Relaxed structures: R-3m Sb2Te3(0001) on F-43m ZnS(110)

5 cells of Sb2Te3(0001) on 4 of ZnS(110), with [10-10] along [1-10]; the film is strained by +2.4% and +0.3% in the plane and −1.6% along its normal. The learned potential PET-MAD placed the film on the substrate, for up to three pairs of terminations. DFT then relaxed up to 6 Å on each side of the interface, with the rest of the substrate held and the rest of the film rigid, and the same atoms of each slab alone.

The interface (40 S, 30 Sb, 45 Te and 40 Zn atoms), relaxed in r2SCAN+rVV10:
155
Lattice="-7.595 0 0 -3.7975 -10.7409 0 0 0 61.44" pbc="T T F"
S -7.597 -6.62 6.817
S -3.799 -6.62 6.817
S -7.597 -1.25 6.817
S -3.799 -1.25 6.817
Zn -9.497 -7.673 7.383
Zn -5.699 -7.673 7.383
Zn -5.699 -2.303 7.383
Zn -1.902 -2.303 7.383
Zn -7.593 -5.375 8.758
Zn -3.796 -5.375 8.758
Zn -7.593 -0.004 8.758
Zn -3.796 -0.004 8.758
S -9.493 -9.398 8.859
S -5.695 -9.398 8.859
S -5.695 -4.027 8.859
S -1.898 -4.027 8.859
S -7.594 -6.694 10.716
S -3.796 -6.694 10.716
S -7.594 -1.323 10.716
S -3.796 -1.323 10.716
Zn -9.493 -8.045 10.765
Zn -5.695 -8.045 10.765
Zn -5.695 -2.675 10.765
Zn -1.898 -2.675 10.765
S -9.494 -9.398 12.636
S -5.696 -9.398 12.636
Zn -7.595 -5.37 12.636
Zn -3.798 -5.37 12.636
S -5.696 -4.028 12.636
S -1.899 -4.028 12.636
Zn -3.798 0 12.636
Zn 0 0 12.636
Zn -9.494 -8.056 14.535
Zn -5.696 -8.056 14.535
S -7.595 -6.713 14.535
S -3.798 -6.713 14.535
Zn -5.696 -2.685 14.535
Zn -1.899 -2.685 14.535
S -7.595 -1.343 14.535
S -3.798 -1.343 14.535
S -9.494 -9.398 16.433
S -5.696 -9.398 16.433
Zn -7.595 -5.37 16.433
Zn -3.798 -5.37 16.433
S -5.696 -4.028 16.433
S -1.899 -4.028 16.433
Zn -3.798 0 16.433
Zn 0 0 16.433
Zn -9.494 -8.056 18.332
Zn -5.696 -8.056 18.332
S -7.595 -6.713 18.332
S -3.798 -6.713 18.332
Zn -5.696 -2.685 18.332
Zn -1.899 -2.685 18.332
S -7.595 -1.343 18.332
S -3.798 -1.343 18.332
Zn -7.596 -10.729 20.202
S -9.497 -9.39 20.239
S -5.693 -9.39 20.241
Zn -7.595 -5.365 20.209
Zn -3.797 -5.363 20.21
S -5.697 -4.015 20.242
S -1.898 -4.015 20.242
Zn -7.594 -0.005 20.226
S -7.597 -6.722 22.113
S -3.797 -6.715 22.116
S -7.597 -1.349 22.144
S -3.8 -1.342 22.105
Zn -9.503 -8.069 22.174
Zn -5.69 -8.065 22.176
Zn -5.695 -2.696 22.182
Zn -1.907 -2.694 22.179
Zn -7.595 -10.392 23.615
Zn -7.6 -5.029 23.632
Zn -3.797 -5.087 23.707
Zn -3.799 -10.469 23.762
S -9.494 -9.304 24.111
S -5.697 -9.302 24.117
S -5.69 -3.945 24.117
S -1.909 -3.935 24.116
Te -3.834 -6.632 26.899
Te -7.628 -0.305 26.938
Te -7.621 -8.769 27.039
Te -3.831 -2.305 26.952
Te -7.63 -4.596 27.051
Sb -10.12 -8.809 28.591
Sb -2.549 -4.528 28.611
Sb -6.306 -2.377 28.633
Sb -2.539 -0.233 28.647
Sb -6.307 -6.671 28.685
Te -8.871 -6.673 30.55
Te -5.046 -8.825 30.627
Te -5.053 -4.505 30.613
Te -1.264 -2.377 30.585
Te -5.068 -0.208 30.556
Sb -7.555 -8.814 32.526
Sb -3.757 -6.666 32.526
Sb -7.555 -4.517 32.526
Sb -3.757 -2.369 32.526
Sb -7.555 -0.221 32.526
Te -10.08 -8.817 34.203
Te -6.283 -6.669 34.203
Te -2.485 -4.521 34.203
Te -6.283 -2.372 34.203
Te -2.485 -0.224 34.203
Te -5.054 -8.816 37.172
Te -8.851 -6.668 37.172
Te -5.054 -4.519 37.172
Te -1.256 -2.371 37.172
Te -5.054 -0.223 37.172
Sb -7.579 -8.814 38.848
Sb -3.782 -6.666 38.848
Sb -7.579 -4.517 38.848
Sb -3.782 -2.369 38.848
Sb -7.579 -0.221 38.848
Te -10.098 -8.817 40.794
Te -6.301 -6.668 40.794
Te -2.503 -4.52 40.794
Te -6.301 -2.372 40.794
Te -2.503 -0.224 40.794
Sb -5.023 -8.814 42.741
Sb -8.821 -6.666 42.741
Sb -5.023 -4.517 42.741
Sb -1.226 -2.369 42.741
Sb -5.023 -0.221 42.741
Te -7.549 -8.817 44.417
Te -3.751 -6.669 44.417
Te -7.549 -4.521 44.417
Te -3.751 -2.372 44.417
Te -7.549 -0.224 44.417
Te -10.117 -8.816 47.387
Te -6.32 -6.668 47.387
Te -2.522 -4.519 47.387
Te -6.32 -2.371 47.387
Te -2.522 -0.223 47.387
Sb -5.048 -8.814 49.062
Sb -8.845 -6.666 49.062
Sb -5.048 -4.517 49.062
Sb -1.25 -2.369 49.062
Sb -5.048 -0.221 49.062
Te -7.549 -8.815 51.004
Te -3.752 -6.667 51.004
Te -7.549 -4.519 51.004
Te -3.752 -2.37 51.004
Te -7.549 -0.222 51.004
Sb -10.057 -8.811 52.956
Sb -6.26 -6.662 52.956
Sb -2.462 -4.514 52.956
Sb -6.26 -2.366 52.956
Sb -2.462 -0.218 52.956
Te -4.981 -8.817 54.623
Te -8.779 -6.669 54.623
Te -4.981 -4.521 54.623
Te -1.184 -2.373 54.623
Te -4.981 -0.225 54.623

The strained slab of R-3m Sb2Te3(0001) alone (30 Sb and 45 Te atoms), relaxed in r2SCAN+rVV10:
75
Lattice="-7.595 0 0 -3.7975 -10.7409 0 0 0 40.96" pbc="T T F"
Te -7.626 -8.818 6.649
Te -3.826 -6.67 6.651
Te -7.622 -4.524 6.653
Te -3.825 -2.374 6.653
Te -7.622 -0.225 6.651
Sb -10.139 -8.815 8.319
Sb -6.34 -6.671 8.32
Sb -2.543 -4.52 8.32
Sb -6.34 -2.371 8.32
Sb -2.541 -0.222 8.319
Te -5.055 -8.816 10.274
Te -8.853 -6.667 10.271
Te -5.056 -4.52 10.272
Te -1.258 -2.37 10.272
Te -5.056 -0.223 10.271
Sb -7.555 -8.814 12.215
Sb -3.757 -6.666 12.215
Sb -7.555 -4.517 12.215
Sb -3.757 -2.369 12.215
Sb -7.555 -0.221 12.215
Te -10.08 -8.817 13.892
Te -6.283 -6.669 13.892
Te -2.485 -4.521 13.892
Te -6.283 -2.372 13.892
Te -2.485 -0.224 13.892
Te -5.054 -8.816 16.861
Te -8.851 -6.668 16.861
Te -5.054 -4.519 16.861
Te -1.256 -2.371 16.861
Te -5.054 -0.223 16.861
Sb -7.579 -8.814 18.536
Sb -3.782 -6.666 18.536
Sb -7.579 -4.517 18.536
Sb -3.782 -2.369 18.536
Sb -7.579 -0.221 18.536
Te -10.098 -8.817 20.482
Te -6.301 -6.668 20.482
Te -2.503 -4.52 20.482
Te -6.301 -2.372 20.482
Te -2.503 -0.224 20.482
Sb -5.023 -8.814 22.429
Sb -8.821 -6.666 22.429
Sb -5.023 -4.517 22.429
Sb -1.226 -2.369 22.429
Sb -5.023 -0.221 22.429
Te -7.549 -8.817 24.106
Te -3.751 -6.669 24.106
Te -7.549 -4.521 24.106
Te -3.751 -2.372 24.106
Te -7.549 -0.224 24.106
Te -10.117 -8.816 27.075
Te -6.32 -6.668 27.075
Te -2.522 -4.519 27.075
Te -6.32 -2.371 27.075
Te -2.522 -0.223 27.075
Sb -5.048 -8.814 28.75
Sb -8.845 -6.666 28.75
Sb -5.048 -4.517 28.75
Sb -1.25 -2.369 28.75
Sb -5.048 -0.221 28.75
Te -7.549 -8.815 30.692
Te -3.752 -6.667 30.692
Te -7.549 -4.519 30.692
Te -3.752 -2.37 30.692
Te -7.549 -0.222 30.692
Sb -10.057 -8.811 32.644
Sb -6.26 -6.662 32.644
Sb -2.462 -4.514 32.644
Sb -6.26 -2.366 32.644
Sb -2.462 -0.218 32.644
Te -4.981 -8.817 34.311
Te -8.779 -6.669 34.311
Te -4.981 -4.521 34.311
Te -1.184 -2.373 34.311
Te -4.981 -0.225 34.311
